Relaxed surfaces of Gd2RhAg (P4/mmm)

Miller indices refer to the conventional cell with roughly a = 3.5 Å, c = 7.3 Å. A slab's termination, or an adsorbate's site, needn't be the most stable one. Unless it was free, the lattice is the bulk crystal's, which may come from another functional.

A (001) slab (4 Ag, 8 Gd and 4 Rh atoms), relaxed in r2SCAN with the first 8 atoms held:
16
Lattice="4.99 0 0 0 4.99 0 0 0 27.8349" pbc="T T F"
Gd 0 0 11.004
Gd 2.495 2.495 11.004
Ag 2.495 0 12.946
Ag 0 2.495 12.946
Gd 0 0 14.888
Gd 2.495 2.495 14.888
Rh 2.495 0 16.546
Rh 0 2.495 16.546
Gd 0 0 7.736
Gd 2.495 2.495 7.736
Rh 2.495 0 9.227
Rh 0 2.495 9.227
Gd 0 0 18.205
Gd 2.495 2.495 18.205
Ag 2.495 0 20.124
Ag 0 2.495 20.124

A (102) slab (10 Ag, 20 Gd and 10 Rh atoms), relaxed in r2SCAN:
40
Lattice="7.0569 0 0 3.5285 10.0806 0 0 0 25.6579" pbc="T T F"
Gd 3.528 0.771 7.574
Gd 7.057 0.771 7.574
Ag 1.764 3.608 7.776
Ag 5.293 3.608 7.776
Gd 3.528 6.514 7.839
Gd 7.057 6.514 7.839
Rh 5.293 8.776 8.214
Rh 8.821 8.776 8.214
Ag 1.764 1.25 10.127
Ag 5.293 1.25 10.127
Rh 5.293 6.25 10.214
Rh 8.821 6.25 10.214
Gd 3.528 3.903 10.253
Gd 7.057 3.903 10.253
Gd 3.528 8.718 10.397
Gd 7.057 8.718 10.397
Rh 1.764 3.905 12.829
Rh 5.293 3.905 12.829
Gd 3.528 6.202 12.765
Gd 7.057 6.202 12.765
Ag 5.293 8.946 12.829
Ag 8.821 8.946 12.829
Gd 3.528 1.608 12.893
Gd 7.057 1.608 12.893
Gd 3.528 9.173 15.261
Gd 7.057 9.173 15.261
Rh 1.764 1.56 15.444
Rh 5.293 1.56 15.444
Gd 3.528 3.908 15.405
Gd 7.057 3.908 15.405
Ag 5.293 6.561 15.531
Ag 8.821 6.561 15.531
Rh 5.293 9.115 17.444
Rh 8.821 9.115 17.444
Gd 3.528 1.296 17.819
Gd 7.057 1.296 17.819
Ag 1.764 4.202 17.882
Ag 5.293 4.202 17.882
Gd 3.528 7.04 18.084
Gd 7.057 7.04 18.084

A (110) slab (10 Ag, 20 Gd and 10 Rh atoms), relaxed in r2SCAN:
40
Lattice="4.99 0 0 0 14.3969 0 0 0 25.36" pbc="T T F"
Gd 0 1.644 7.675
Gd 0 5.554 7.675
Gd 0 8.843 7.675
Gd 0 12.753 7.675
Ag 2.495 3.599 7.878
Ag 2.495 10.798 7.878
Rh 2.495 0 8.025
Rh 2.495 7.198 8.025
Rh 0 0 10.074
Ag 0 3.599 10.084
Rh 0 7.198 10.074
Ag 0 10.798 10.084
Gd 2.495 1.66 10.212
Gd 2.495 5.539 10.212
Gd 2.495 8.858 10.212
Gd 2.495 12.737 10.212
Rh 2.495 0 12.68
Gd 0 1.665 12.68
Ag 2.495 3.599 12.68
Gd 0 5.533 12.68
Rh 2.495 7.198 12.68
Gd 0 8.864 12.68
Ag 2.495 10.798 12.68
Gd 0 12.732 12.68
Gd 2.495 1.66 15.148
Gd 2.495 5.539 15.148
Gd 2.495 8.858 15.148
Gd 2.495 12.737 15.148
Rh 0 0 15.286
Ag 0 3.599 15.276
Rh 0 7.198 15.286
Ag 0 10.798 15.276
Rh 2.495 0 17.335
Rh 2.495 7.198 17.335
Ag 2.495 3.599 17.482
Ag 2.495 10.798 17.482
Gd 0 1.644 17.685
Gd 0 5.554 17.685
Gd 0 8.843 17.685
Gd 0 12.753 17.685

A (103) slab (24 Ag, 48 Gd and 24 Rh atoms), relaxed in r2SCAN:
96
Lattice="7.0569 0 0 0 25.6022 0 0 0 27.285" pbc="T T F"
Ag 1.764 0.752 7.711
Ag 5.293 0.752 7.711
Gd 0 16.196 8.311
Gd 3.528 16.196 8.311
Gd 0 3.313 8.393
Gd 3.528 3.313 8.393
Gd 0 20.401 8.838
Gd 3.528 20.401 8.838
Gd 0 7.55 8.895
Gd 3.528 7.55 8.895
Rh 1.764 18.26 9.079
Rh 5.293 18.26 9.079
Rh 1.764 5.423 9.177
Rh 5.293 5.423 9.177
Ag 1.764 10.18 9.734
Ag 5.293 10.18 9.734
Ag 1.764 23.07 9.662
Ag 5.293 23.07 9.662
Gd 0 12.959 10.105
Gd 3.528 12.959 10.105
Gd 0 0.189 10.191
Gd 3.528 0.189 10.191
Rh 1.764 15.291 10.456
Rh 5.293 15.291 10.456
Rh 1.764 2.514 10.687
Rh 5.293 2.514 10.687
Gd 0 17.744 11.217
Gd 3.528 17.744 11.217
Gd 0 4.938 11.307
Gd 3.528 4.938 11.307
Ag 1.764 20.364 11.428
Ag 5.293 20.364 11.428
Ag 1.764 7.548 11.506
Ag 5.293 7.548 11.506
Gd 0 10.097 12.237
Gd 3.528 10.097 12.237
Gd 0 22.9 12.207
Gd 3.528 22.9 12.207
Rh 1.764 12.435 12.468
Rh 5.293 12.435 12.468
Rh 1.764 25.237 12.606
Rh 5.293 25.237 12.606
Gd 0 14.73 12.961
Gd 3.528 14.73 12.961
Gd 0 1.949 13.084
Gd 3.528 1.949 13.084
Ag 1.764 17.368 13.587
Ag 5.293 17.368 13.587
Ag 1.764 4.659 13.698
Ag 5.293 4.659 13.698
Gd 0 20.078 14.201
Gd 3.528 20.078 14.201
Gd 0 7.297 14.324
Gd 3.528 7.297 14.324
Rh 1.764 22.392 14.679
Rh 5.293 22.392 14.679
Rh 1.764 9.592 14.817
Rh 5.293 9.592 14.817
Gd 0 11.93 15.048
Gd 3.528 11.93 15.048
Gd 0 24.729 15.078
Gd 3.528 24.729 15.078
Ag 1.764 14.479 15.779
Ag 5.293 14.479 15.779
Ag 1.764 1.663 15.857
Ag 5.293 1.663 15.857
Gd 0 17.089 15.978
Gd 3.528 17.089 15.978
Gd 0 4.283 16.068
Gd 3.528 4.283 16.068
Rh 1.764 19.513 16.598
Rh 5.293 19.513 16.598
Rh 1.764 6.736 16.829
Rh 5.293 6.736 16.829
Gd 0 21.838 17.094
Gd 3.528 21.838 17.094
Gd 0 9.068 17.18
Gd 3.528 9.068 17.18
Ag 1.764 11.847 17.551
Ag 5.293 11.847 17.551
Ag 1.764 24.56 17.623
Ag 5.293 24.56 17.623
Rh 1.764 16.604 18.108
Rh 5.293 16.604 18.108
Rh 1.764 3.767 18.206
Rh 5.293 3.767 18.206
Gd 0 1.626 18.447
Gd 3.528 1.626 18.447
Gd 0 14.477 18.39
Gd 3.528 14.477 18.39
Gd 0 18.714 18.892
Gd 3.528 18.714 18.892
Gd 0 5.831 18.974
Gd 3.528 5.831 18.974
Ag 1.764 21.275 19.574
Ag 5.293 21.275 19.574

A (212) slab (16 Ag, 32 Gd and 16 Rh atoms), relaxed in r2SCAN:
64
Lattice="8.0167 0 0 3.106 15.4711 0 0 0 25.6106" pbc="T T F"
Gd 2.258 7.302 7.632
Gd 3.811 15.038 7.632
Ag 3.683 1.554 7.734
Ag 5.236 9.289 7.734
Gd 6.413 3.282 7.885
Gd 7.966 11.018 7.885
Rh 8.469 5.147 8.241
Rh 10.022 12.883 8.241
Gd 6.545 6.845 8.912
Gd 8.098 14.58 8.912
Gd 1.511 2.871 9.224
Ag 3.897 4.954 9.162
Gd 3.064 10.606 9.224
Ag 5.45 12.689 9.162
Rh 7.257 1.012 9.402
Rh 8.81 8.748 9.402
Ag 2.24 0.077 10.27
Ag 3.793 7.812 10.27
Rh 7.082 4.007 10.612
Rh 8.635 11.742 10.612
Gd 4.859 2.146 10.666
Gd 1.268 6.08 10.745
Gd 6.412 9.882 10.666
Gd 2.821 13.816 10.745
Gd 5.081 5.491 11.918
Gd 6.634 13.226 11.918
Gd 7.984 1.648 12.127
Ag 2.456 3.63 12.111
Gd 9.537 9.383 12.127
Ag 4.009 11.366 12.111
Rh 7.232 7.445 12.192
Rh 8.785 15.18 12.192
Rh 5.695 2.836 13.419
Rh 7.248 10.571 13.419
Gd 3.39 0.897 13.484
Ag 2.455 6.65 13.5
Gd 4.944 8.633 13.484
Ag 4.008 14.386 13.5
Gd 7.846 4.79 13.692
Gd 9.399 12.525 13.692
Gd 6.515 0.399 14.944
Gd 3.643 4.2 14.866
Gd 8.068 8.134 14.944
Gd 5.196 11.936 14.866
Rh 5.845 6.273 14.999
Rh 7.398 14.009 14.999
Ag 1.118 2.468 15.34
Ag 2.671 10.203 15.34
Rh 4.117 1.533 16.209
Rh 5.67 9.268 16.209
Ag 9.031 5.327 16.449
Gd 3.399 7.41 16.386
Ag 10.584 13.062 16.449
Gd 4.952 15.145 16.386
Gd 6.383 3.436 16.699
Gd 7.936 11.171 16.699
Rh 4.458 5.133 17.369
Rh 6.011 12.868 17.369
Gd 6.515 6.998 17.726
Gd 8.068 14.733 17.726
Ag 7.691 0.991 17.876
Ag 9.244 8.727 17.876
Gd 2.652 2.978 17.979
Gd 4.205 10.714 17.979
